Relaxed point defects in Hf4N4AsTe (P-1)

Each is one defect in a periodic cell, named by the atoms that it adds and removes. Nearby atoms may have rearranged, and its site needn't be the most stable one. Unless it was free, the lattice is the bulk crystal's, which may come from another functional.

N in place of one Hf atom (As8Hf31N33Te8, charge -3), loosely relaxed in r2SCAN:
80
Lattice="-9.0459 -2.0034 -6.1987 -1.8122 10.0506 6.1925 9.0482 6.0401 -6.2115" pbc="T T T"
N 1.827 4.02 -9.545
N -1.783 4.057 -9.47
N -3.627 2.087 -9.154
N 0.04 6.056 -9.063
Hf 0.079 8.066 -8.489
Hf 0.015 4.035 -8.385
Hf -3.658 4.061 -8.402
As -5.56 4.78 -6.294
As 1.779 7.357 -6.263
Te -1.801 8.895 -6.28
Te -5.38 0.777 -6.239
Te -1.81 3.59 -6.16
As 1.895 4.827 -6.237
Te 5.507 7.28 -6.195
As -1.815 12.856 -6.24
Hf -7.223 4.045 -4.095
Hf 3.607 8.019 -4.06
Hf -3.638 8.087 -4.059
Hf -7.242 -0.032 -4.001
Hf -3.563 -0.01 -4.007
Hf 3.56 4.059 -4.025
Hf 7.291 8.009 -3.991
Hf 0 8.068 -4.044
Hf -3.595 12.142 -4.022
Hf -0.025 12.094 -4.013
Hf 3.67 12.127 -4.045
Hf -0.05 4.058 -3.916
N 3.655 10.065 -3.471
N -7.197 2.037 -3.403
N 0.031 1.99 -3.417
N -7.199 6.044 -3.412
N -0.028 6.102 -3.396
N 3.6 6.053 -3.363
N -3.62 6.16 -3.383
N 7.25 10.04 -3.392
N -3.619 10.134 -3.368
N 0.01 10.087 -3.355
N -3.586 1.888 -3.274
N 3.655 14.077 -3.321
N -9.01 4.032 -2.975
N -1.808 8.108 -2.956
N 1.811 8.089 -2.962
N 1.838 12.084 -2.963
N -5.423 -0.069 -2.94
N 1.815 4.043 -2.866
N 5.435 8.041 -2.921
N -5.428 8.144 -2.911
N -1.811 12.093 -2.904
N 5.452 12.061 -2.947
N -5.441 4.029 -2.772
N -1.594 4.03 -2.606
Hf -5.345 1.928 -2.283
Hf -1.823 2.034 -2.27
Hf 1.784 2.005 -2.278
Hf -9.011 6.05 -2.307
Hf -1.901 6.039 -2.309
Hf -5.291 6.129 -2.298
Hf 1.817 6.102 -2.281
Hf 5.408 10.034 -2.302
Hf -5.411 10.129 -2.27
Hf -1.84 10.061 -2.269
Hf 1.855 10.085 -2.312
Hf 5.489 14.085 -2.253
Hf 1.804 14.084 -2.243
N -4.966 4.029 -1.583
As -3.629 6.834 -0.052
As 3.624 9.307 -0.09
Te 0.044 10.817 -0.071
As 0.127 1.298 -0.011
Te -0.003 5.331 -0.024
Te -7.282 5.431 -0.025
As -3.576 9.362 -0.048
Te 3.654 13.154 -0.039
Hf -1.812 6.024 2.164
Hf -1.826 10.041 2.165
Hf 1.855 10.074 2.17
N -1.771 8.018 2.814
N 1.803 12.093 2.83
N -3.552 10.003 3.279
N 0.038 10.042 3.267

N in place of one Hf atom (As8Hf31N33Te8, charge -5), loosely relaxed in r2SCAN:
80
Lattice="-9.0459 -2.0034 -6.1987 -1.8122 10.0506 6.1925 9.0482 6.0401 -6.2115" pbc="T T T"
N -1.788 4.048 -9.466
N 1.826 4.009 -9.495
N -3.634 2.083 -9.138
N 0.029 6.029 -9.063
Hf 0.104 8.055 -8.518
Hf 0.008 4.033 -8.369
Hf -3.671 4.067 -8.403
As -5.592 4.776 -6.334
As 1.769 7.366 -6.261
Te -1.811 8.841 -6.291
Te -5.383 0.776 -6.23
Te -1.803 3.582 -6.181
As 1.91 4.824 -6.236
Te 5.532 7.257 -6.212
As -1.876 12.864 -6.227
Hf 3.605 8.01 -4.102
Hf -0.009 8.056 -4.052
Hf 3.684 12.14 -4.052
Hf -7.212 -0.031 -3.983
Hf -3.577 0.004 -3.997
Hf 3.568 4.049 -4.016
Hf -7.111 4.061 -3.999
Hf -3.654 8.047 -4.047
Hf 7.301 7.993 -4.006
Hf -3.601 12.139 -4.012
Hf -0.022 12.102 -3.99
Hf -0.05 4.052 -3.934
N 3.657 10.062 -3.514
N -7.215 1.976 -3.428
N 0.026 1.992 -3.424
N -7.226 6.088 -3.444
N -3.612 6.132 -3.414
N -0.028 6.098 -3.412
N 3.601 6.053 -3.375
N 7.257 10.026 -3.428
N -3.621 10.123 -3.366
N 0.009 10.083 -3.371
N -3.577 1.9 -3.311
N 3.667 14.077 -3.312
N 5.433 8.034 -2.954
N 1.815 8.086 -2.995
N 1.85 12.078 -2.956
N -5.406 -0.066 -2.921
N -9.025 4.032 -2.925
N 1.813 4.045 -2.871
N -5.423 8.121 -2.899
N -1.809 8.095 -2.945
N -1.824 12.087 -2.893
N 5.467 12.058 -2.946
N -5.693 4.027 -2.633
N -1.564 4.023 -2.634
Hf 1.775 2.001 -2.281
Hf -1.853 2.057 -2.285
Hf -5.252 6.008 -2.26
Hf -1.912 6.006 -2.316
Hf -8.995 6.055 -2.333
Hf 1.812 6.105 -2.291
Hf -1.846 10.045 -2.274
Hf 5.419 10.028 -2.341
Hf -5.407 10.102 -2.267
Hf 1.867 10.078 -2.338
Hf 5.5 14.091 -2.257
Hf -5.308 2.042 -2.241
Hf 1.816 14.095 -2.229
N -4.876 4.006 -1.484
As 3.622 9.307 -0.12
Te 0.042 10.793 -0.085
As 0.125 1.306 -0.002
Te 0.011 5.42 -0.045
Te -7.325 5.778 -0.02
As -3.607 6.824 -0.046
As -3.588 9.361 -0.047
Te 3.645 13.087 -0.032
Hf -1.77 6.026 2.168
Hf -1.831 10.049 2.159
Hf 1.875 10.065 2.169
N -1.777 8.03 2.802
N 1.802 12.094 2.844
N -3.553 10.013 3.284
N 0.024 10.061 3.252

N in place of one Hf atom (As8Hf31N33Te8, charge -2, atomic moments summing to 0.6 μB), loosely relaxed in r2SCAN:
80
Lattice="-9.0459 -2.0034 -6.1987 -1.8122 10.0506 6.1925 9.0482 6.0401 -6.2115" pbc="T T T"
N -1.785 4.048 -9.495
N 1.816 4.022 -9.543
N -3.623 2.075 -9.17
N 0.027 6.048 -9.083
Hf -3.637 4.054 -8.452
Hf 0.064 8.048 -8.495
Hf 0.008 4.04 -8.388
As -5.552 4.831 -6.27
As 1.752 7.332 -6.272
Te -1.832 8.884 -6.299
Te -5.379 0.793 -6.235
As 1.859 4.81 -6.243
Te 5.507 7.23 -6.2
As -1.802 12.865 -6.236
Te -1.9 3.682 -6.149
Hf 3.612 8.017 -4.087
Hf -0.002 8.07 -4.062
Hf -7.243 -0.034 -4.006
Hf -3.567 -0.01 -4.007
Hf -7.22 4.048 -4.009
Hf 3.568 4.042 -4.035
Hf 7.289 8.004 -4.025
Hf -3.636 8.081 -4.039
Hf -3.589 12.125 -4.029
Hf -0.029 12.098 -4.014
Hf 3.667 12.128 -4.047
Hf -0.072 4.043 -3.91
N 3.658 10.065 -3.485
N -7.198 2.028 -3.38
N 0.021 1.982 -3.423
N -7.192 6.049 -3.356
N 3.607 6.046 -3.388
N -3.62 6.145 -3.374
N -0.021 6.098 -3.42
N 7.256 10.041 -3.446
N -3.612 10.125 -3.362
N 0.009 10.086 -3.366
N -3.586 1.89 -3.27
N 3.654 14.076 -3.324
N 5.437 8.04 -2.953
N -1.802 8.103 -2.963
N 1.815 8.087 -2.99
N 1.835 12.085 -2.971
N 5.459 12.065 -2.956
N -5.424 -0.075 -2.947
N -9.008 4.032 -2.948
N 1.803 4.038 -2.89
N -5.423 8.141 -2.893
N -1.812 12.091 -2.891
N -5.418 4.019 -2.735
N -1.576 4.028 -2.549
Hf -5.337 1.908 -2.261
Hf -1.827 2.022 -2.257
Hf 1.777 2.007 -2.278
Hf -1.902 6.044 -2.316
Hf -9.021 6.061 -2.271
Hf -5.285 6.127 -2.273
Hf 1.805 6.09 -2.343
Hf 5.419 10.031 -2.339
Hf -5.41 10.127 -2.265
Hf -1.832 10.057 -2.267
Hf 1.849 10.082 -2.34
Hf 1.802 14.08 -2.247
Hf 5.48 14.087 -2.248
N -4.976 4.022 -1.541
As 3.627 9.294 -0.091
Te 0.074 10.796 -0.065
As 0.128 1.306 -0.019
Te -7.274 5.41 -0.017
Te 0.1 5.598 -0.025
As -3.612 6.828 -0.047
As -3.564 9.343 -0.043
Te 3.645 13.119 -0.043
Hf -1.81 6.044 2.17
Hf -1.828 10.033 2.166
Hf 1.849 10.068 2.2
N -1.768 8.022 2.837
N 1.803 12.088 2.842
N -3.554 10 3.275
N 0.035 10.044 3.283

N in place of one Hf atom (As8Hf31N33Te8, charge -4, atomic moments summing to 0.7 μB), loosely relaxed in r2SCAN:
80
Lattice="-9.0459 -2.0034 -6.1987 -1.8122 10.0506 6.1925 9.0482 6.0401 -6.2115" pbc="T T T"
N 1.825 4.012 -9.521
N -1.787 4.051 -9.468
N -3.634 2.088 -9.148
N 0.032 6.037 -9.069
Hf 0.087 8.055 -8.507
Hf 0.009 4.032 -8.376
Hf -3.664 4.066 -8.398
As -5.59 4.78 -6.317
As 1.768 7.371 -6.264
Te -1.806 8.874 -6.29
Te -5.384 0.763 -6.233
Te -1.797 3.578 -6.179
As 1.905 4.831 -6.241
Te 5.515 7.263 -6.205
As -1.847 12.87 -6.237
Hf 3.605 8.012 -4.082
Hf 3.678 12.135 -4.052
Hf -7.23 -0.035 -3.996
Hf -3.566 -0.002 -4.001
Hf -7.14 4.059 -4.021
Hf 3.56 4.059 -4.022
Hf 7.294 7.996 -4.005
Hf -3.648 8.068 -4.049
Hf -0.009 8.067 -4.046
Hf -3.602 12.141 -4.02
Hf -0.023 12.095 -4.005
Hf -0.066 4.058 -3.917
N 3.658 10.063 -3.495
N -7.205 1.995 -3.412
N 0.022 1.992 -3.418
N -7.212 6.076 -3.413
N -3.619 6.149 -3.393
N -0.034 6.104 -3.401
N 3.599 6.056 -3.362
N 7.258 10.033 -3.418
N -3.621 10.129 -3.365
N 0.008 10.086 -3.355
N -3.584 1.89 -3.284
N 3.663 14.077 -3.318
N 1.812 8.089 -2.983
N 1.845 12.082 -2.964
N 5.465 12.06 -2.955
N -5.416 -0.07 -2.937
N -9.003 4.034 -2.943
N 1.806 4.049 -2.873
N 5.434 8.038 -2.943
N -5.428 8.136 -2.904
N -1.81 8.105 -2.945
N -1.82 12.091 -2.904
N -5.551 4.022 -2.715
N -1.586 4.026 -2.603
Hf -5.335 1.97 -2.267
Hf -1.836 2.041 -2.272
Hf 1.776 2.01 -2.28
Hf -1.908 6.026 -2.308
Hf -9.006 6.058 -2.311
Hf -5.279 6.073 -2.285
Hf 1.81 6.109 -2.281
Hf 5.417 10.032 -2.327
Hf -5.411 10.12 -2.271
Hf -1.844 10.057 -2.268
Hf 1.864 10.083 -2.324
Hf 5.495 14.085 -2.256
Hf 1.81 14.09 -2.238
N -4.86 4.016 -1.556
As -3.63 6.836 -0.051
As 3.621 9.31 -0.105
Te 0.037 10.814 -0.077
As 0.117 1.316 -0.01
Te 0.018 5.402 -0.024
Te -7.307 5.518 -0.022
As -3.582 9.367 -0.044
Te 3.651 13.091 -0.038
Hf -1.778 6.028 2.165
Hf -1.827 10.047 2.162
Hf 1.862 10.075 2.171
N -1.769 8.025 2.81
N 1.798 12.099 2.836
N -3.549 10.006 3.282
N 0.03 10.056 3.264

N in place of one As atom (As7Hf32N33Te8, charge +2), loosely relaxed in r2SCAN:
80
Lattice="-9.0459 -2.0034 -6.1987 -1.8122 10.0506 6.1925 9.0482 6.0401 -6.2115" pbc="T T T"
N -1.821 3.997 -9.517
N 1.781 3.979 -9.499
N -3.681 2.012 -9.153
N -0.016 6 -9.028
N 3.554 6.012 -8.991
Hf -3.678 3.998 -8.465
Hf -0.016 3.986 -8.37
Hf 0.02 8.027 -8.394
Te -5.313 0.532 -6.189
Te -1.886 3.11 -6.224
As -5.479 4.654 -6.235
As 1.771 4.81 -6.21
As 1.812 7.353 -6.212
Te -1.847 8.958 -6.193
As -1.783 12.808 -6.208
Hf 0.024 4.001 -4.052
Hf -7.253 4.008 -3.982
Hf -3.671 3.96 -3.996
Hf 3.534 4.006 -4.042
Hf 3.582 8.042 -4.02
Hf 7.235 8.014 -3.963
Hf -3.658 8.075 -4.001
Hf 0.016 8.067 -4.034
Hf -7.328 -0.073 -3.949
Hf -3.756 -0.012 -3.86
Hf -3.6 12.033 -3.938
Hf -0.086 12.019 -3.937
Hf 3.548 12.067 -3.845
N -7.282 1.978 -3.379
N -0.013 1.964 -3.417
N -7.259 6.036 -3.412
N -3.653 6.016 -3.42
N 0.004 6.027 -3.443
N 3.582 6.019 -3.414
N -0.006 10.02 -3.257
N 3.596 10.039 -3.302
N 7.242 10.01 -3.262
N 3.564 14.081 -3.266
N -3.683 1.982 -3.246
N -3.635 10.041 -3.148
N -1.813 3.983 -2.968
N -1.815 8.036 -2.982
N -5.485 3.995 -2.886
N 1.773 3.984 -2.86
N 1.803 8.036 -2.891
N 5.409 8.009 -2.897
N -5.47 8.059 -2.91
N 5.41 12.06 -2.856
N -9.022 4.028 -2.795
N -1.819 12.015 -2.824
N 1.781 12.044 -2.845
Hf -5.493 6.04 -2.384
Hf -1.823 6.033 -2.413
Hf 1.708 1.921 -2.285
Hf -1.781 1.977 -2.286
Hf 1.818 6.038 -2.294
Hf -5.55 10.075 -2.303
Hf -5.519 2 -2.18
Hf -9.088 6.087 -2.228
Hf 1.807 10.013 -2.174
Hf 5.382 9.995 -2.203
Hf 1.718 14.048 -2.152
Hf 5.432 14.108 -2.236
Hf -1.838 9.943 -2.072
As 0.033 1.281 -0.02
Te -3.576 2.898 -0.001
Te -0.193 5.837 -0.035
Te -7.036 5.9 0.007
As -2.828 7.328 -0.02
N -2.488 9.126 -0.018
As 3.623 9.209 -0.021
Te 0.089 11.156 -0.031
Te 3.671 13.267 0.012
Hf -1.852 9.955 2.017
Hf 1.8 10.046 2.113
Hf -1.824 6.009 2.363
N 1.763 12.04 2.831
N -1.809 8.034 2.911
N -3.632 10.029 3.162
N -0.017 10.013 3.181

N in place of one As atom (As7Hf32N33Te8, charge -2), loosely relaxed in r2SCAN:
80
Lattice="-9.0459 -2.0034 -6.1987 -1.8122 10.0506 6.1925 9.0482 6.0401 -6.2115" pbc="T T T"
N -1.795 4.044 -9.497
N 1.807 4.019 -9.549
N -3.63 2.063 -9.117
N 0.016 6.063 -9.065
Hf -3.666 4.056 -8.442
Hf 0.039 4.054 -8.393
Hf 0.006 8.099 -8.443
As -1.851 12.833 -6.285
Te -5.367 0.689 -6.217
Te -1.853 3.735 -6.19
As -5.45 4.755 -6.186
As 1.833 4.849 -6.21
As 1.726 7.398 -6.182
Te 5.457 7.635 -6.222
Te 1.657 11.35 -6.249
Te -1.833 8.839 -6.129
Hf 3.681 12.064 -4.076
Hf -7.289 -0.022 -3.98
Hf -3.677 0.019 -4.013
Hf 3.575 4.032 -4.027
Hf -7.213 4.063 -3.973
Hf 0.012 4.105 -3.981
Hf 3.537 8.03 -3.986
Hf 7.253 8.026 -3.961
Hf -3.661 4.033 -3.926
Hf -3.616 8.08 -3.859
Hf -0.059 12.011 -3.938
Hf -3.577 12.093 -3.947
Hf -0.05 8.09 -3.839
N -0.016 2.036 -3.484
N -7.225 6.047 -3.35
N 3.626 10.055 -3.388
N -7.243 2.015 -3.335
N -3.651 2.009 -3.331
N -3.628 6.043 -3.304
N 3.585 6.028 -3.346
N 7.216 10.031 -3.316
N -0.027 6.064 -3.241
N -3.63 10.094 -3.2
N 0.002 10.062 -3.187
N 1.82 12.082 -2.976
N -5.431 -0.02 -2.901
N -9.074 4.043 -2.947
N -1.824 4.013 -2.853
N 1.81 4.01 -2.9
N 5.407 8.041 -2.902
N 5.433 12.075 -2.902
N -5.441 4.008 -2.8
N -5.421 8.066 -2.756
N 1.804 8.058 -2.797
N -1.834 12.088 -2.787
N -1.846 8.055 -2.683
Hf -9.125 6.094 -2.372
Hf 1.716 1.924 -2.341
Hf -1.761 1.975 -2.324
Hf 1.81 14.052 -2.266
Hf -5.485 1.982 -2.213
Hf 1.817 6.04 -2.199
Hf 5.381 10.035 -2.242
Hf -5.467 10.112 -2.221
Hf 1.837 10.111 -2.21
Hf -5.385 6.035 -2.147
Hf -1.893 6.012 -2.117
Hf -1.965 10.08 -1.88
As 0.09 1.292 -0.066
Te 3.701 13.273 -0.061
Te 0.068 5.094 0.008
As -3.645 6.09 -0.001
As 3.687 9.293 0.021
N -2.832 10.006 -0.038
Te 0.275 11.17 -0.016
Hf -1.964 10.066 1.793
Hf -1.892 5.991 2.122
Hf 1.879 10.051 2.204
N -1.84 8.049 2.632
N -5.44 8.054 2.786
N 1.848 12.074 2.88
N -3.625 10.065 3.11
N 0.014 10.051 3.152
Hf -3.567 8.095 3.839

N in place of one As atom (As7Hf32N33Te8, charge -4), loosely relaxed in r2SCAN:
80
Lattice="-9.0459 -2.0034 -6.1987 -1.8122 10.0506 6.1925 9.0482 6.0401 -6.2115" pbc="T T T"
N -1.822 4.044 -9.47
N 1.798 3.996 -9.534
N 3.597 6.005 -9.081
N 0.001 6.054 -9.066
N -3.64 2.038 -9.021
Hf -3.728 4.026 -8.36
Hf 0.03 4.04 -8.396
Hf 0 8.113 -8.448
Te 1.688 11.217 -6.272
As -1.737 12.849 -6.316
As -5.439 3.915 -6.188
Te -1.795 4.084 -6.179
As 1.845 4.855 -6.184
As 1.766 7.395 -6.164
Te 5.47 8.237 -6.21
Te -1.746 8.924 -6.119
Hf -7.172 4.016 -4.06
Hf 3.687 12.081 -4.075
Hf -7.305 -0.045 -3.976
Hf -3.692 -0.03 -3.974
Hf -3.719 4.005 -3.997
Hf 3.559 4.023 -3.988
Hf -3.655 8.089 -3.952
Hf 0.014 4.116 -3.944
Hf 3.536 8.038 -3.934
Hf 7.199 8.03 -3.912
Hf -0.04 11.986 -3.948
Hf -3.609 12.103 -3.901
Hf -0.023 8.09 -3.79
N -0.032 2.034 -3.474
N -7.205 6.037 -3.463
N -7.242 1.983 -3.36
N -3.671 1.984 -3.375
N -3.657 6.038 -3.379
N 3.627 10.067 -3.37
N 3.578 6.022 -3.333
N 7.205 10.034 -3.272
N -0.014 6.059 -3.201
N -3.636 10.087 -3.218
N 0.015 10.062 -3.128
N -9.065 4.031 -2.99
N 1.838 12.088 -2.994
N -1.85 4.01 -2.885
N 5.424 12.092 -2.873
N -5.453 3.998 -2.827
N 1.812 3.974 -2.847
N -5.428 8.047 -2.834
N 5.379 8.04 -2.815
N -1.833 12.079 -2.816
N -1.849 8.05 -2.728
N 1.833 8.056 -2.701
Hf 1.72 1.879 -2.364
Hf -9.081 6.082 -2.44
Hf -1.786 1.991 -2.342
Hf -5.493 1.973 -2.222
Hf -5.397 6.032 -2.203
Hf -1.928 6.019 -2.158
Hf -5.468 10.071 -2.24
Hf 5.336 10.066 -2.168
Hf 1.78 14.035 -2.231
Hf 1.858 6.001 -2.117
Hf 1.888 10.141 -2.14
Hf -1.948 10.073 -1.919
As 0.046 1.313 -0.077
N -2.744 9.993 -0.055
Te -0.067 5.117 0
As -3.693 6.213 -0.025
Te -7.184 9.565 -0.029
As 3.711 9.896 0.01
Te 0.268 11.403 -0.036
Te 3.715 13.862 -0.021
Hf -1.943 10.072 1.799
Hf -1.903 5.981 2.132
Hf 1.924 10.067 2.091
N -1.828 8.039 2.627
N -5.432 8.041 2.851
N 1.855 12.066 2.872
N 0.006 10.038 3.038
N -3.619 10.062 3.107
Hf -3.541 8.103 3.854

N in place of one As atom (As7Hf32N33Te8, charge +1, atomic moments summing to 0.6 μB), loosely relaxed in r2SCAN:
80
Lattice="-9.0459 -2.0034 -6.1987 -1.8122 10.0506 6.1925 9.0482 6.0401 -6.2115" pbc="T T T"
N -1.818 4.011 -9.527
N 1.78 3.99 -9.506
N -3.671 2.021 -9.137
N -0.017 6.023 -9.033
N 3.555 6.019 -8.99
Hf -3.675 4.02 -8.462
Hf -0.015 4.002 -8.377
Hf 0.009 8.059 -8.409
Te -5.303 0.517 -6.18
Te -1.883 3.198 -6.213
As -5.457 4.705 -6.226
As 1.773 4.829 -6.205
As 1.795 7.371 -6.199
Te -1.83 8.927 -6.183
As -1.798 12.794 -6.228
Hf -7.247 4.018 -4.014
Hf -3.671 3.998 -3.979
Hf 0.015 4.032 -4.034
Hf 3.539 4.022 -4.039
Hf 3.571 8.045 -4.004
Hf 7.236 8.029 -3.97
Hf -3.642 8.067 -3.97
Hf 0.018 8.063 -3.985
Hf -7.325 -0.054 -3.946
Hf -3.755 -0.006 -3.862
Hf -3.595 12.037 -3.927
Hf -0.083 12.018 -3.939
Hf 3.571 12.094 -3.903
N -7.269 1.993 -3.354
N -0.02 1.979 -3.438
N -7.254 6.04 -3.418
N -3.641 6.028 -3.36
N 0.002 6.038 -3.369
N 3.582 6.026 -3.394
N -3.68 1.993 -3.263
N 7.236 10.031 -3.281
N 3.599 10.06 -3.322
N 3.562 14.087 -3.271
N -0.001 10.027 -3.239
N -3.625 10.039 -3.136
N -9.037 4.039 -2.861
N -5.48 4.012 -2.879
N -1.818 4.001 -2.944
N 1.784 3.988 -2.88
N -1.805 8.031 -2.922
N 5.412 8.026 -2.9
N -5.474 8.061 -2.912
N 1.789 12.058 -2.878
N 5.423 12.069 -2.897
N 1.81 8.039 -2.846
N -1.821 12.026 -2.811
Hf 1.702 1.921 -2.308
Hf -1.779 1.983 -2.3
Hf -1.82 6.039 -2.295
Hf -9.089 6.083 -2.264
Hf -5.486 6.056 -2.337
Hf -5.548 10.076 -2.307
Hf 5.448 14.105 -2.261
Hf -5.514 2.014 -2.179
Hf 1.815 6.029 -2.239
Hf 1.818 10.044 -2.177
Hf 5.389 10.028 -2.222
Hf 1.726 14.046 -2.16
Hf -1.841 9.938 -2.029
As 0.042 1.264 -0.031
Te -3.583 2.85 -0.011
Te -0.058 5.247 -0.024
Te -7.083 5.678 -0.007
As -3.12 7.344 -0.02
N -2.522 9.154 -0.022
As 3.654 9.253 -0.014
Te 0.1 11.198 -0.034
Te 3.675 13.278 0.002
Hf -1.862 9.949 1.971
Hf 1.809 10.048 2.106
Hf -1.824 6.02 2.253
N 1.769 12.046 2.825
N -1.81 8.032 2.854
N -3.626 10.03 3.142
N -0.021 10.017 3.159

N in place of one Te atom (As8Hf32N33Te7, charge +1), loosely relaxed in r2SCAN:
80
Lattice="-9.0459 -2.0034 -6.1987 -1.8122 10.0506 6.1925 9.0482 6.0401 -6.2115" pbc="T T T"
N 1.785 4.007 -9.545
N -1.838 4.037 -9.309
N -3.656 2.02 -8.995
N 0.002 6.04 -9.035
Hf -3.778 4.069 -8.454
Hf 0.002 8.051 -8.422
Hf 0.033 4.036 -8.303
Te -5.464 0.808 -6.203
N 0.068 4.174 -6.218
As -5.275 4.742 -6.222
As 1.882 4.848 -6.213
As 1.832 7.361 -6.229
Te -1.854 8.857 -6.213
Te 1.759 11.355 -6.209
As -1.895 12.806 -6.169
Hf 0.033 4.025 -4.129
Hf -7.302 -0.036 -3.987
Hf -3.628 -0.029 -4.004
Hf -7.27 4.025 -3.968
Hf -3.779 4.025 -3.991
Hf -3.688 8.031 -3.999
Hf -0.002 8.047 -4.019
Hf 3.558 8.061 -4.048
Hf -0.077 12.048 -3.965
Hf 3.619 12.074 -4.014
Hf 3.594 3.963 -3.937
Hf 7.258 8.005 -3.938
Hf -3.612 12.112 -3.878
N -3.653 1.997 -3.39
N -0.022 1.993 -3.423
N -3.679 6.021 -3.355
N 0.001 6.034 -3.4
N 3.59 6.027 -3.415
N 3.595 10.057 -3.363
N 3.602 14.071 -3.358
N -7.26 2.008 -3.338
N -7.267 6.028 -3.31
N -0.033 10.03 -3.305
N 7.222 10.023 -3.322
N -3.654 10.053 -3.321
N -1.84 4.024 -3.143
N -5.447 -0.022 -2.898
N -9.073 4.021 -2.907
N -5.466 4.008 -2.851
N 1.79 3.994 -2.903
N -1.835 8 -2.928
N 1.798 8.044 -2.893
N 5.379 8.036 -2.928
N 5.4 12.049 -2.881
N 1.784 12.056 -2.922
N -5.452 8.032 -2.844
N -1.839 12.039 -2.774
Hf -1.819 2.038 -2.327
Hf -1.846 6.005 -2.322
Hf 1.771 6.015 -2.295
Hf 1.774 14.063 -2.288
Hf -5.478 1.955 -2.232
Hf 1.732 1.971 -2.234
Hf -9.105 6.029 -2.214
Hf -5.441 6.045 -2.191
Hf -5.434 10.03 -2.187
Hf -1.862 9.988 -2.21
Hf 1.803 10.048 -2.243
Hf 5.371 10.02 -2.242
Hf 5.421 14.084 -2.228
As -0.027 1.263 0.008
Te -3.566 2.789 -0.038
Te 0.034 5.385 -0.048
As -3.622 6.742 -0.023
As -3.626 9.293 -0.008
As 3.647 9.292 -0.009
Te 0.024 10.736 -0.003
Te 3.553 13.402 0.013
Hf -1.876 6.004 2.217
Hf -1.864 10.007 2.189
Hf 1.792 10.019 2.236
N -1.849 8.01 2.866
N 1.784 12.018 2.917
N -0.04 10.019 3.323
N -3.65 10.05 3.321

N in place of one Te atom (As8Hf32N33Te7, charge -1), loosely relaxed in r2SCAN:
80
Lattice="-9.0459 -2.0034 -6.1987 -1.8122 10.0506 6.1925 9.0482 6.0401 -6.2115" pbc="T T T"
Hf 1.714 5.951 -10.114
N 1.799 4.019 -9.432
N -1.827 4.04 -9.342
N -3.616 2.029 -8.985
N -0.018 6.033 -8.922
Hf -3.694 4.051 -8.362
Hf 0.017 8.064 -8.402
Hf -0.15 4.031 -8
Te -5.468 0.727 -6.205
N -1.124 3.911 -6.203
As -5.394 4.725 -6.228
As 2.078 4.873 -6.202
As 1.889 7.387 -6.229
Te -1.834 8.903 -6.223
Te 1.776 11.391 -6.211
As -1.84 12.839 -6.154
Hf -0.148 4.023 -4.399
Hf -3.674 4.02 -4.096
Hf -3.603 -0.039 -4.002
Hf -7.233 4.022 -3.99
Hf 3.609 4.023 -3.989
Hf 3.585 8.033 -4.004
Hf -3.663 8.052 -4.008
Hf 0.002 8.059 -4.039
Hf 3.62 12.086 -3.992
Hf 7.284 7.997 -3.897
Hf -3.592 12.121 -3.866
Hf -0.097 12.121 -3.884
N -0.04 2.016 -3.493
N -0.03 6.029 -3.502
N -3.609 2 -3.431
N -3.644 6.027 -3.42
N 3.612 10.053 -3.358
N -7.257 2.003 -3.331
N -7.244 6.03 -3.327
N 3.643 6.029 -3.347
N 7.243 10.036 -3.321
N -3.628 10.06 -3.302
N -0.033 10.054 -3.298
N 3.632 14.075 -3.331
N -1.837 4.028 -3.086
N 1.796 4.003 -3.005
N -5.41 -0.015 -2.898
N -9.054 4.035 -2.918
N -5.406 4.005 -2.927
N -5.429 8.035 -2.854
N -1.82 8.018 -2.928
N 1.791 8.034 -2.912
N 5.415 8.036 -2.865
N 1.809 12.068 -2.885
N 5.423 12.052 -2.898
N -1.848 12.069 -2.692
Hf -1.818 6.006 -2.358
Hf 1.748 5.97 -2.358
Hf -5.445 1.971 -2.268
Hf -1.793 2.049 -2.337
Hf 1.738 2.039 -2.316
Hf 1.805 10.054 -2.253
Hf -9.081 6.045 -2.236
Hf -5.4 6.026 -2.242
Hf -1.854 10.002 -2.189
Hf 5.388 10.026 -2.235
Hf -5.432 10.053 -2.198
Hf 1.781 14.099 -2.21
Hf 5.438 14.077 -2.22
Te 0.007 5.354 -0.076
As 0.013 1.299 0.031
Te -3.553 2.7 -0.033
As -3.605 6.724 -0.035
As -3.604 9.272 -0.004
As 3.637 9.283 -0.015
Te 0.021 10.791 -0.004
Te 3.701 13.218 0.024
Hf -1.853 6.008 2.21
Hf -1.859 10.019 2.176
Hf 1.816 10.037 2.228
N -1.828 8.016 2.858
N 1.812 12.04 2.884
N -3.625 10.05 3.336
N -0.027 10.041 3.294
